Relaxed structures: Fm-3m ZrN(100) on Fd-3m C(111)

5 cells of ZrN(100) on 9 of C(111), with [001] along [1-21]; the film is strained by −1.1% and −4.8% in the plane and +1.1% along its normal. The learned potential PET-MAD placed the film on the substrate, for up to three pairs of terminations. DFT then relaxed up to 6 Å on each side of the interface, with the rest of the substrate held and the rest of the film rigid, and the same atoms of each slab alone.

The interface (126 C, 9 H, 30 N and 30 Zr atoms), relaxed in r2SCAN+rVV10:
195
Lattice="0 4.3586 0 -11.324 -2.1793 0 0 0 43.2" pbc="T T F"
H -10.064 -1.453 7.544
H -11.322 0.726 7.544
H -8.806 0.726 7.544
H -6.29 0.726 7.544
H -3.773 0.726 7.544
H -1.257 0.726 7.544
H -7.548 2.905 7.544
H -5.031 2.905 7.544
H -2.515 2.905 7.544
C -10.065 -1.453 8.645
C -8.807 0.726 8.645
C -6.291 0.726 8.645
C -3.774 0.726 8.645
C -1.258 0.726 8.645
C -7.549 2.905 8.645
C -5.032 2.905 8.645
C -2.516 2.905 8.645
C 0 2.905 8.645
C -8.807 -0.727 9.129
C -6.29 -0.727 9.129
C -10.065 1.452 9.129
C -7.549 1.452 9.129
C -5.032 1.452 9.129
C -2.516 1.452 9.129
C 0.001 1.452 9.129
C -3.774 3.632 9.129
C -1.258 3.632 9.129
C -8.807 -0.727 10.671
C -6.291 -0.727 10.671
C -3.775 -0.727 10.671
C -10.066 1.453 10.671
C -7.549 1.452 10.671
C -5.033 1.452 10.671
C -2.516 1.453 10.671
C 0 1.452 10.671
C -1.258 3.632 10.671
C -10.066 0 11.183
C -7.549 0 11.183
C -5.033 -0.001 11.183
C -2.516 0 11.183
C -8.807 2.179 11.183
C -6.291 2.179 11.183
C -3.774 2.179 11.183
C -1.258 2.179 11.183
C 0 4.358 11.183
C -10.066 0 12.721
C -7.549 0 12.721
C -5.033 0 12.721
C -2.517 0 12.721
C 0 0 12.721
C -8.808 2.179 12.721
C -6.291 2.179 12.721
C -3.775 2.179 12.721
C -1.258 2.179 12.721
C -10.066 -1.453 13.234
C -7.549 -1.453 13.234
C -8.808 0.726 13.234
C -6.291 0.726 13.234
C -3.775 0.726 13.234
C -1.258 0.726 13.234
C -5.033 2.906 13.234
C -2.517 2.906 13.234
C 0 2.906 13.234
C -10.066 -1.453 14.775
C -7.549 -1.453 14.775
C -8.808 0.726 14.775
C -6.291 0.726 14.775
C -3.775 0.726 14.775
C -1.258 0.726 14.775
C -5.033 2.906 14.775
C -2.517 2.906 14.775
C 0 2.906 14.775
C -8.808 -0.726 15.289
C -6.291 -0.726 15.289
C -3.775 -0.726 15.289
C -10.066 1.453 15.289
C -7.549 1.453 15.289
C -5.033 1.453 15.289
C -2.517 1.453 15.289
C 0 1.453 15.289
C -1.258 3.632 15.289
C -8.808 -0.726 16.83
C -6.291 -0.726 16.83
C -3.775 -0.726 16.83
C -10.066 1.453 16.83
C -7.549 1.453 16.83
C -5.033 1.453 16.83
C -2.517 1.453 16.83
C 0 1.453 16.83
C -1.258 3.632 16.83
C -10.066 0 17.344
C -7.549 0 17.344
C -5.033 0 17.344
C -2.517 0 17.344
C 0 0 17.344
C -8.808 2.179 17.344
C -6.291 2.179 17.344
C -3.775 2.179 17.344
C -1.258 2.179 17.344
C -10.065 -0.004 18.897
C -7.547 0 18.895
C -5.03 -0.006 18.897
C -2.51 -0.005 18.885
C -11.319 2.174 18.892
C -8.805 2.182 18.894
C -6.291 2.178 18.895
C -3.776 2.174 18.891
C -1.262 2.174 18.887
C -10.058 -1.458 19.398
C -7.547 -1.446 19.388
C -8.806 0.729 19.395
C -6.288 0.725 19.4
C -3.761 0.718 19.389
C -1.249 0.724 19.383
C -5.037 2.898 19.4
C -2.523 2.905 19.382
C -0.011 2.897 19.391
C -10.057 -1.458 20.98
C -7.548 -1.436 20.954
C -8.808 0.737 20.99
C -6.289 0.737 20.994
C -3.757 0.724 20.968
C -1.25 0.731 20.951
C -5.039 2.899 20.982
C -2.526 2.911 20.951
C -0.016 2.905 20.969
C -11.298 -0.728 21.447
C -3.8 -0.728 21.449
C -4.996 1.449 21.438
C -10.1 1.451 21.437
C -7.549 1.487 21.439
C -2.489 1.463 21.428
C -1.286 3.641 21.428
C -8.804 -0.721 21.463
C -6.292 -0.723 21.464
Zr -9.786 0.367 23.443
Zr -5.303 0.366 23.445
Zr -0.757 0.408 23.409
Zr -3.01 2.588 23.409
Zr -7.545 2.615 23.46
N -9.802 -1.805 24.041
N -3.03 0.404 24.034
N -5.288 2.553 24.041
N -0.736 2.583 24.032
N -7.544 0.419 24.062
Zr -9.814 -1.792 26.148
Zr -3.014 0.394 26.143
Zr -5.277 2.566 26.147
Zr -0.751 2.573 26.14
N -9.809 0.389 26.206
Zr -7.544 0.398 26.167
N -5.281 0.389 26.206
N -0.75 0.393 26.207
N -7.545 2.574 26.215
N -3.017 2.573 26.208
N -9.81 -1.787 28.566
Zr -9.81 0.392 28.566
N -7.545 0.392 28.566
Zr -5.28 0.392 28.566
N -3.015 0.392 28.566
Zr -0.75 0.392 28.566
Zr -7.545 2.571 28.566
N -5.28 2.571 28.566
Zr -3.015 2.571 28.566
N -0.75 2.571 28.566
Zr -9.81 -1.787 30.882
N -9.81 0.392 30.882
Zr -7.545 0.392 30.882
N -5.28 0.392 30.882
Zr -3.015 0.392 30.882
N -0.75 0.392 30.882
N -7.545 2.571 30.882
Zr -5.28 2.571 30.882
N -3.015 2.571 30.882
Zr -0.75 2.571 30.882
N -9.811 -1.789 33.213
Zr -9.812 0.39 33.177
N -7.546 0.39 33.213
Zr -5.283 0.39 33.177
N -3.017 0.39 33.213
Zr -0.753 0.39 33.177
Zr -7.548 2.57 33.177
N -5.282 2.57 33.213
Zr -3.018 2.57 33.177
N -0.752 2.57 33.213
Zr -9.812 -1.788 35.39
Zr -7.547 0.392 35.39
Zr -3.017 0.392 35.39
Zr -5.282 2.571 35.39
Zr -0.752 2.571 35.39
N -9.811 0.392 35.624
N -5.281 0.392 35.624
N -0.752 0.392 35.624
N -7.546 2.571 35.624
N -3.017 2.571 35.624

The slab of Fd-3m C(111) alone (126 C and 9 H atoms), relaxed in r2SCAN+rVV10:
135
Lattice="0 4.3586 0 -11.324 -2.1793 0 0 0 28" pbc="T T F"
H -10.064 -1.453 7.018
H -11.322 0.726 7.018
H -8.806 0.726 7.018
H -6.29 0.726 7.018
H -3.773 0.726 7.018
H -1.257 0.726 7.018
H -7.548 2.905 7.018
H -5.031 2.905 7.018
H -2.515 2.905 7.018
C -10.065 -1.453 8.118
C -8.807 0.726 8.118
C -6.291 0.726 8.118
C -3.774 0.726 8.118
C -1.258 0.726 8.118
C -7.549 2.905 8.118
C -5.032 2.905 8.118
C -2.516 2.905 8.118
C 0 2.905 8.118
C -8.807 -0.727 8.602
C -6.29 -0.727 8.602
C -10.065 1.452 8.602
C -7.549 1.452 8.602
C -5.032 1.452 8.602
C -2.516 1.452 8.602
C 0.001 1.452 8.602
C -3.774 3.632 8.602
C -1.258 3.632 8.602
C -8.807 -0.727 10.145
C -6.291 -0.727 10.145
C -3.775 -0.727 10.145
C -10.066 1.453 10.145
C -7.549 1.452 10.145
C -5.033 1.452 10.145
C -2.516 1.453 10.145
C 0 1.452 10.145
C -1.258 3.632 10.145
C -10.066 0 10.657
C -7.549 0 10.657
C -5.033 -0.001 10.657
C -2.516 0 10.657
C -8.807 2.179 10.657
C -6.291 2.179 10.657
C -3.774 2.179 10.657
C -1.258 2.179 10.657
C 0 4.358 10.657
C -10.066 0 12.194
C -7.549 0 12.194
C -5.033 0 12.194
C -2.517 0 12.194
C 0 0 12.194
C -8.808 2.179 12.194
C -6.291 2.179 12.194
C -3.775 2.179 12.194
C -1.258 2.179 12.194
C -10.066 -1.453 12.708
C -7.549 -1.453 12.708
C -8.808 0.726 12.708
C -6.291 0.726 12.708
C -3.775 0.726 12.708
C -1.258 0.726 12.708
C -5.033 2.906 12.708
C -2.517 2.906 12.708
C 0 2.906 12.708
C -10.066 -1.453 14.249
C -7.549 -1.453 14.249
C -8.808 0.726 14.249
C -6.291 0.726 14.249
C -3.775 0.726 14.249
C -1.258 0.726 14.249
C -5.033 2.906 14.249
C -2.517 2.906 14.249
C 0 2.906 14.249
C -8.808 -0.726 14.763
C -6.291 -0.726 14.763
C -3.775 -0.726 14.763
C -10.066 1.453 14.763
C -7.549 1.453 14.763
C -5.033 1.453 14.763
C -2.517 1.453 14.763
C 0 1.453 14.763
C -1.258 3.632 14.763
C -8.808 -0.726 16.304
C -6.291 -0.726 16.304
C -3.775 -0.726 16.304
C -10.066 1.453 16.304
C -7.549 1.453 16.304
C -5.033 1.453 16.304
C -2.517 1.453 16.304
C 0 1.453 16.304
C -1.258 3.632 16.304
C -10.066 0 16.818
C -7.549 0 16.818
C -5.033 0 16.818
C -2.517 0 16.818
C 0 0 16.818
C -8.808 2.179 16.818
C -6.291 2.179 16.818
C -3.775 2.179 16.818
C -1.258 2.179 16.818
C -10.064 -0.007 18.375
C -7.545 0 18.373
C -5.033 0.001 18.375
C -2.514 -0.005 18.374
C -11.323 2.171 18.374
C -8.807 2.177 18.375
C -6.288 2.177 18.373
C -3.771 2.176 18.375
C -1.261 2.175 18.373
C -10.067 -1.459 18.859
C -8.806 0.723 18.855
C -6.29 0.725 18.858
C -3.771 0.721 18.857
C -1.255 0.721 18.854
C -7.547 2.903 18.852
C -5.03 2.905 18.855
C -2.515 2.903 18.86
C -0.001 2.896 18.857
C -11.322 0.72 20.546
C -8.804 0.718 20.546
C -6.29 0.72 20.544
C -1.255 0.72 20.538
C -7.548 2.901 20.539
C -5.033 2.898 20.547
C -2.514 2.897 20.548
C -10.063 -1.462 20.553
C -3.773 0.717 20.551
C -11.321 -0.734 20.813
C -8.807 -0.735 20.815
C -6.29 -0.733 20.811
C -10.063 1.443 20.816
C -7.548 1.447 20.81
C -5.031 1.444 20.814
C -2.515 1.443 20.812
C -3.774 3.621 20.816
C -1.257 3.625 20.81

The strained slab of Fm-3m ZrN(100) alone (30 N and 30 Zr atoms), relaxed in r2SCAN+rVV10:
60
Lattice="0 4.3586 0 -11.324 -2.1793 0 0 0 25.6" pbc="T T F"
N -9.807 -1.746 6.914
N -7.543 0.433 6.914
N -3.013 0.433 6.914
N -5.278 2.613 6.914
N -0.748 2.613 6.914
Zr -9.807 0.433 7.097
Zr -5.278 0.433 7.097
Zr -0.748 0.433 7.097
Zr -7.543 2.613 7.097
Zr -3.013 2.613 7.097
Zr -9.807 -1.746 9.316
N -9.807 0.433 9.319
Zr -7.543 0.433 9.316
N -5.278 0.433 9.319
Zr -3.013 0.433 9.316
N -0.748 0.433 9.319
N -7.543 2.612 9.319
Zr -5.278 2.612 9.316
N -3.013 2.612 9.319
Zr -0.748 2.612 9.316
N -9.807 -1.746 11.642
Zr -9.807 0.433 11.642
N -7.543 0.433 11.642
Zr -5.278 0.433 11.642
N -3.013 0.433 11.642
Zr -0.748 0.433 11.642
Zr -7.543 2.612 11.642
N -5.278 2.612 11.642
Zr -3.013 2.612 11.642
N -0.748 2.612 11.642
Zr -9.807 -1.746 13.957
N -9.807 0.433 13.957
Zr -7.543 0.433 13.957
N -5.278 0.433 13.957
Zr -3.013 0.433 13.957
N -0.748 0.433 13.957
N -7.543 2.612 13.957
Zr -5.278 2.612 13.957
N -3.013 2.612 13.957
Zr -0.748 2.612 13.957
N -9.809 -1.748 16.289
Zr -9.81 0.432 16.253
N -7.544 0.431 16.289
Zr -5.281 0.432 16.253
N -3.014 0.431 16.289
Zr -0.751 0.431 16.253
Zr -7.545 2.611 16.253
N -5.279 2.611 16.289
Zr -3.016 2.611 16.253
N -0.75 2.611 16.289
Zr -9.809 -1.746 18.466
Zr -7.545 0.433 18.466
Zr -3.015 0.433 18.466
Zr -5.28 2.612 18.466
Zr -0.75 2.612 18.466
N -9.809 0.433 18.7
N -5.279 0.433 18.7
N -0.749 0.433 18.7
N -7.544 2.612 18.7
N -3.014 2.612 18.7
